Relaxed structures: R-3 MgTiO3(10-14) on Fm-3m Rb2TeCl6(110)

2 cells of MgTiO3(10-14) on 1 of Rb2TeCl6(110), with [20-2-1] along [1-10]; the film is strained by +0.5% and −3.4% in the plane and +1.3% along its normal. The learned potential PET-MAD placed the film on the substrate, for up to three pairs of terminations. DFT then relaxed up to 6 Å on each side of the interface, with the rest of the substrate held and the rest of the film rigid, and the same atoms of each slab alone.

The interface (36 Cl, 28 Mg, 84 O, 12 Rb, 6 Te and 28 Ti atoms), relaxed in r2SCAN+rVV10:
194
Lattice="7.1728 0 0 0 10.1438 0 0 0 56" pbc="T T F"
Cl 1.705 5.08 7.24
Cl 5.474 5.077 7.247
Te 3.587 5.075 8.895
Cl 3.583 2.522 8.986
Cl 3.588 7.625 8.998
Rb 0.001 2.741 9.216
Rb 0.001 7.406 9.229
Cl 1.772 0.004 10.748
Cl 5.395 0.006 10.752
Cl 1.826 5.071 10.813
Cl 5.346 5.067 10.812
Te 0 0.003 12.597
Cl 0.002 2.545 12.637
Rb 3.587 2.569 12.574
Rb 3.586 7.571 12.578
Cl 7.168 7.601 12.636
Cl 1.796 0 14.393
Cl 5.376 0 14.393
Cl 1.79 5.072 14.387
Cl 5.383 5.072 14.387
Rb 0 2.536 16.183
Cl 3.586 2.531 16.183
Te 3.586 5.072 16.183
Rb 0 7.608 16.183
Cl 3.586 7.612 16.183
Cl 1.796 0 17.973
Cl 5.376 0 17.973
Cl 1.79 5.072 17.98
Cl 5.383 5.072 17.98
Te 0 0 19.77
Cl 0 2.54 19.77
Rb 3.586 2.536 19.77
Cl 0 7.603 19.77
Rb 3.586 7.608 19.77
Cl 1.796 0 21.566
Cl 5.376 0 21.566
Cl 1.79 5.072 21.56
Cl 5.383 5.072 21.56
Rb 0.065 2.518 23.227
Cl 3.508 7.658 23.227
Rb 0.089 7.554 23.302
Te 3.595 5.139 23.382
Cl 3.661 2.59 23.489
Cl 5.548 9.814 24.926
Cl 1.759 5.19 25.178
Cl 5.342 5.396 25.195
Cl 1.88 0.126 25.433
Cl 6.651 2.586 26.405
Te 6.924 0.135 26.9
Rb 3.52 7.615 27.099
Rb 3.264 2.847 27.159
Cl 0.06 7.741 27.296
Cl 4.789 0.226 28.18
Cl 0.909 1.132 29.077
O 4.049 7.956 29.848
O 4.095 2.912 29.866
O 3.089 5.267 30.43
O 6.717 3.837 30.531
O 3.142 0.164 30.623
O 6.669 8.805 30.552
Ti 4.978 4.285 30.864
Mg 1.386 9.44 30.937
Ti 4.962 9.353 30.855
Mg 1.445 4.353 31.042
Ti 3.589 1.803 31.23
Ti 3.532 6.877 31.181
Mg 7.074 1.992 31.339
O 5.379 1.007 31.527
O 5.332 6.077 31.495
Mg 7.019 7.076 31.456
O 1.859 2.544 31.64
O 1.801 7.595 31.581
O 4.485 3.431 32.385
O 4.461 8.479 32.377
O 0.756 0.337 32.553
O 0.737 5.422 32.564
O 3.336 6.212 33.246
O 3.368 1.177 33.279
O 7.015 2.749 33.312
O 6.996 7.803 33.355
Ti 1.701 1.883 33.608
Mg 5.255 1.867 33.626
Mg 5.205 6.943 33.634
Ti 1.693 6.952 33.62
Ti 0.219 4.421 34.05
Mg 3.829 4.42 34.048
Ti 0.226 9.504 34.038
Mg 3.829 9.503 34.029
O 2.062 8.631 34.338
O 5.731 0.061 34.395
O 2.058 3.561 34.351
O 5.727 5.138 34.396
O 1.133 0.897 35.094
O 1.141 5.97 35.1
O 4.643 2.869 35.308
O 4.628 7.942 35.308
O 3.711 0.201 36.042
O 0.034 3.717 36.029
O 3.711 5.273 36.042
O 0.034 8.789 36.029
Mg 1.945 4.409 36.37
Ti 5.537 4.417 36.379
Mg 1.945 9.481 36.37
Ti 5.537 9.489 36.379
Mg 0.514 1.888 36.79
Ti 4.096 1.881 36.78
Mg 0.514 6.96 36.79
Ti 4.096 6.952 36.78
O 5.92 1.027 37.117
O 2.425 2.58 37.131
O 5.92 6.099 37.117
O 2.425 7.652 37.131
O 4.991 3.433 37.859
O 4.991 8.505 37.859
O 1.329 0.329 38.044
O 1.329 5.401 38.044
O 3.894 1.181 38.773
O 0.398 2.737 38.786
O 3.894 6.253 38.773
O 0.398 7.809 38.786
Ti 2.224 1.881 39.123
Mg 5.806 1.873 39.115
Mg 5.806 6.945 39.115
Ti 2.224 6.953 39.123
Ti 0.783 4.416 39.524
Mg 4.374 4.424 39.534
Ti 0.783 9.488 39.524
Mg 4.374 9.496 39.534
O 6.285 0.044 39.875
O 2.607 3.563 39.862
O 6.285 5.117 39.875
O 2.607 8.635 39.862
O 1.679 0.897 40.604
O 1.679 5.969 40.604
O 5.19 2.865 40.788
O 5.19 7.936 40.788
O 4.258 0.201 41.531
O 0.582 3.717 41.518
O 4.258 5.273 41.531
O 0.582 8.789 41.518
Mg 2.493 4.409 41.859
Ti 6.085 4.417 41.868
Mg 2.493 9.481 41.859
Ti 6.085 9.489 41.868
Mg 1.062 1.888 42.279
Ti 4.644 1.881 42.269
Mg 1.062 6.96 42.279
Ti 4.644 6.952 42.269
O 6.468 1.027 42.606
O 2.973 2.58 42.62
O 6.468 6.099 42.606
O 2.973 7.652 42.62
O 5.539 3.433 43.348
O 5.539 8.505 43.348
O 1.868 0.333 43.54
O 1.868 5.405 43.54
O 4.452 1.162 44.247
O 4.452 6.234 44.247
O 0.95 2.741 44.304
O 0.95 7.813 44.304
Ti 2.787 1.875 44.596
Mg 6.349 1.879 44.603
Ti 2.787 6.947 44.596
Mg 6.349 6.95 44.603
Ti 1.309 4.429 45.028
Mg 4.966 4.434 45.029
Ti 1.309 9.501 45.028
Mg 4.966 9.506 45.029
O 3.18 3.56 45.3
O 3.18 8.632 45.3
O 6.838 0.075 45.38
O 6.838 5.146 45.38
O 2.263 0.887 46.081
O 2.263 5.959 46.081
O 5.717 2.871 46.264
O 5.717 7.943 46.264
O 4.827 0.207 47.147
O 1.201 3.79 47.058
O 4.827 5.279 47.147
O 1.201 8.862 47.058
Mg 3.159 4.259 47.205
Mg 3.159 9.331 47.205
Ti 6.623 4.48 47.468
Ti 6.623 9.552 47.468
Mg 1.573 1.95 47.642
Mg 1.573 7.022 47.642
Ti 5.225 2.009 47.791
Ti 5.225 7.081 47.791
O 3.475 2.485 48.118
O 3.475 7.557 48.118
O 7.07 1.034 48.152
O 7.07 6.106 48.152
O 6.075 3.383 48.771
O 6.075 8.454 48.771

The strained slab of R-3 MgTiO3(10-14) alone (28 Mg, 84 O and 28 Ti atoms), relaxed in r2SCAN+rVV10:
140
Lattice="7.1728 0 0 0 10.1438 0 0 0 32" pbc="T T F"
O 4.099 2.926 6.548
O 4.099 7.998 6.548
O 3.11 0.195 7.17
O 6.708 3.816 7.208
O 3.11 5.267 7.17
O 6.708 8.888 7.208
Ti 4.959 4.29 7.528
Ti 4.959 9.362 7.528
Mg 1.441 4.35 7.676
Mg 1.441 9.422 7.676
Ti 3.566 1.819 7.848
Ti 3.566 6.891 7.848
Mg 7.024 2.042 8.111
Mg 7.024 7.114 8.111
O 5.354 1.025 8.178
O 5.354 6.097 8.178
O 1.813 2.517 8.265
O 1.813 7.589 8.265
O 4.469 3.433 9.057
O 4.469 8.505 9.057
O 0.746 0.344 9.233
O 0.746 5.416 9.233
O 3.351 1.159 9.933
O 3.351 6.231 9.933
O 6.999 2.743 10.02
O 6.999 7.815 10.02
Ti 1.703 1.879 10.284
Mg 5.218 1.873 10.302
Mg 5.218 6.945 10.302
Ti 1.703 6.951 10.283
Ti 0.223 4.432 10.72
Mg 3.83 4.431 10.713
Ti 0.223 9.504 10.72
Mg 3.83 9.503 10.713
O 2.062 3.562 11.011
O 2.062 8.634 11.011
O 5.73 0.071 11.072
O 5.73 5.143 11.072
O 1.141 0.9 11.771
O 1.141 5.972 11.771
O 4.635 2.875 11.983
O 4.635 7.947 11.983
O 3.713 0.206 12.715
O 0.036 3.723 12.702
O 3.713 5.278 12.715
O 0.036 8.794 12.702
Mg 1.948 4.414 13.043
Mg 1.948 9.486 13.043
Ti 5.539 4.422 13.052
Ti 5.539 9.494 13.052
Mg 0.517 1.894 13.463
Ti 4.098 1.886 13.453
Mg 0.517 6.965 13.463
Ti 4.098 6.958 13.453
O 5.922 1.032 13.79
O 2.427 2.586 13.804
O 5.922 6.104 13.79
O 2.427 7.658 13.804
O 4.993 3.438 14.532
O 4.993 8.51 14.532
O 1.332 0.334 14.717
O 1.332 5.406 14.717
O 3.897 1.187 15.447
O 3.897 6.259 15.447
O 0.401 2.742 15.46
O 0.401 7.814 15.46
Ti 2.227 1.886 15.797
Mg 5.808 1.878 15.788
Ti 2.227 6.958 15.797
Mg 5.808 6.95 15.788
Ti 0.786 4.422 16.197
Mg 4.377 4.429 16.207
Ti 0.786 9.494 16.197
Mg 4.377 9.501 16.207
O 6.288 0.05 16.548
O 2.61 3.568 16.535
O 6.288 5.122 16.548
O 2.61 8.64 16.535
O 1.681 0.902 17.277
O 1.681 5.974 17.277
O 5.192 2.87 17.462
O 5.192 7.942 17.462
O 4.261 0.206 18.204
O 0.584 3.723 18.191
O 4.261 5.278 18.204
O 0.584 8.794 18.191
Mg 2.496 4.414 18.532
Ti 6.087 4.422 18.541
Mg 2.496 9.486 18.532
Ti 6.087 9.494 18.541
Ti 4.646 1.886 18.942
Ti 4.646 6.958 18.942
Mg 1.064 1.894 18.952
Mg 1.064 6.965 18.952
O 6.47 1.032 19.279
O 2.975 2.586 19.293
O 6.47 6.104 19.279
O 2.975 7.658 19.293
O 5.541 3.438 20.021
O 5.541 8.51 20.021
O 1.871 0.339 20.213
O 1.871 5.41 20.213
O 4.455 1.167 20.92
O 4.455 6.239 20.92
O 0.952 2.746 20.977
O 0.952 7.818 20.977
Ti 2.789 1.88 21.269
Mg 6.351 1.884 21.276
Ti 2.789 6.952 21.269
Mg 6.351 6.956 21.276
Ti 1.312 4.434 21.701
Mg 4.968 4.44 21.702
Ti 1.312 9.506 21.701
Mg 4.968 9.512 21.702
O 3.183 3.565 21.973
O 3.183 8.637 21.973
O 6.84 0.08 22.054
O 6.84 5.152 22.054
O 2.265 0.892 22.754
O 2.265 5.964 22.754
O 5.72 2.877 22.938
O 5.72 7.949 22.938
O 1.204 3.795 23.732
O 1.204 8.867 23.732
O 4.829 0.212 23.82
O 4.829 5.284 23.82
Mg 3.161 4.264 23.878
Mg 3.161 9.336 23.878
Ti 6.626 4.485 24.142
Ti 6.626 9.557 24.142
Mg 1.575 1.955 24.315
Mg 1.575 7.027 24.315
Ti 5.228 2.014 24.465
Ti 5.228 7.086 24.465
O 7.073 1.04 24.825
O 3.478 2.49 24.791
O 7.073 6.112 24.825
O 3.478 7.562 24.791
O 6.077 3.388 25.444
O 6.077 8.46 25.444
